Relaxed structures: I4/mmm Bi2O2Se(103) on F-43m GaSb(110)

3 cells of Bi2O2Se(103) on 4 of GaSb(110), with [3-3-1] along [1-1-1]; the film is strained by +4.9% and +2.3% in the plane and −3.0% along its normal. The learned potential PET-MAD placed the film on the substrate, for up to three pairs of terminations. DFT then relaxed up to 6 Å on each side of the interface, with the rest of the substrate held and the rest of the film rigid, and the same atoms of each slab alone.

The strained slab of I4/mmm Bi2O2Se(103) alone (48 Bi, 48 O and 24 Se atoms), relaxed in r2SCAN+rVV10:
120
Lattice="8.6404 6.1097 0 -8.6404 6.1097 0 0 0 33.6" pbc="T T F"
O 0.138 0.488 6.638
O 0.138 4.561 6.639
O 0.137 8.635 6.639
Bi -2.029 4.595 7.143
Bi 6.612 6.631 7.142
Bi -2.029 8.668 7.142
Bi 0.995 2.809 7.429
Se 4.082 4.446 7.411
Se -4.558 6.483 7.411
Bi 0.994 6.883 7.429
Se 4.082 8.519 7.411
Bi 0.996 10.956 7.428
O -1.161 2.501 7.887
O -1.161 6.574 7.887
O -1.159 10.647 7.886
O -2.36 4.496 9.305
O 6.281 6.533 9.304
O -2.36 8.569 9.305
Bi -4.68 4.676 9.637
Bi 3.96 6.712 9.637
Bi -4.68 8.749 9.637
Se 1.218 4.157 9.892
Se -7.423 6.194 9.893
Se 1.218 8.231 9.893
Bi -1.627 2.581 10.255
Bi -1.627 6.654 10.256
Bi -1.627 10.727 10.255
O 4.878 4.452 10.69
O -3.763 6.489 10.69
O 4.878 8.526 10.69
O -5.167 4.45 12.061
O 3.474 6.487 12.061
O -5.167 8.523 12.061
Bi 1.222 2.538 12.506
Bi 1.222 6.611 12.506
Bi 1.223 10.684 12.506
Se -1.523 4.322 12.706
Se 7.117 6.358 12.706
Se -1.523 8.395 12.706
Bi 4.312 4.557 12.92
Bi -4.328 6.594 12.92
Bi 4.312 8.631 12.92
O 2.083 4.45 13.366
O -6.558 6.486 13.366
O 2.083 8.523 13.366
O 0.731 2.414 14.788
O 0.731 6.487 14.788
O 0.731 10.56 14.788
Bi -1.52 2.538 15.233
Bi -1.52 6.611 15.233
Bi -1.52 10.684 15.233
Se -4.266 4.322 15.434
Se 4.374 6.358 15.434
Se -4.266 8.395 15.434
Bi 1.57 4.557 15.648
Bi -7.071 6.594 15.648
Bi 1.57 8.631 15.648
O -0.66 4.45 16.093
O 7.98 6.487 16.093
O -0.66 8.523 16.093
O -2.011 2.414 17.516
O -2.011 6.487 17.516
O -2.011 10.56 17.516
Bi 4.378 4.575 17.96
Bi -4.263 6.611 17.96
Bi 4.378 8.648 17.96
Se 1.632 2.285 18.161
Se 1.632 6.358 18.161
Se 1.632 10.432 18.161
Bi -1.173 4.557 18.375
Bi 7.467 6.594 18.375
Bi -1.173 8.631 18.375
O -3.403 4.45 18.82
O 5.238 6.487 18.82
O -3.403 8.523 18.82
O 3.886 4.45 20.243
O -4.754 6.487 20.243
O 3.886 8.523 20.243
Bi 1.635 4.575 20.688
Bi -7.005 6.611 20.688
Bi 1.635 8.648 20.688
Se -1.111 2.285 20.888
Se -1.111 6.358 20.888
Se -1.111 10.432 20.888
Bi -3.916 4.557 21.102
Bi 4.725 6.594 21.102
Bi -3.916 8.631 21.102
O 2.495 2.413 21.547
O -6.145 4.45 21.547
O 2.495 6.487 21.547
O 1.093 4.456 22.921
O -7.548 6.493 22.921
O 1.093 8.529 22.921
Bi -1.063 4.619 23.343
Bi 7.577 6.655 23.343
Bi -1.063 8.692 23.343
Se 4.774 4.19 23.684
Se -3.866 6.226 23.684
Se 4.774 8.263 23.684
Bi 1.996 2.634 23.968
Bi 1.996 6.707 23.968
Bi 1.996 10.781 23.968
O -0.308 2.463 24.291
O -0.308 6.536 24.291
O -0.308 10.609 24.291
O -1.512 4.546 25.713
O 7.128 6.583 25.713
O -1.512 8.619 25.713
Se 1.941 4.414 26.2
Bi -3.704 4.855 26.151
Se -6.7 6.45 26.2
Bi 4.937 6.892 26.151
Se 1.941 8.487 26.2
Bi -3.704 8.928 26.151
Bi -0.676 2.562 26.46
Bi -0.676 6.636 26.46
Bi -0.676 10.709 26.46
O -2.831 2.533 26.949
O 5.809 4.569 26.949
O -2.831 6.606 26.949
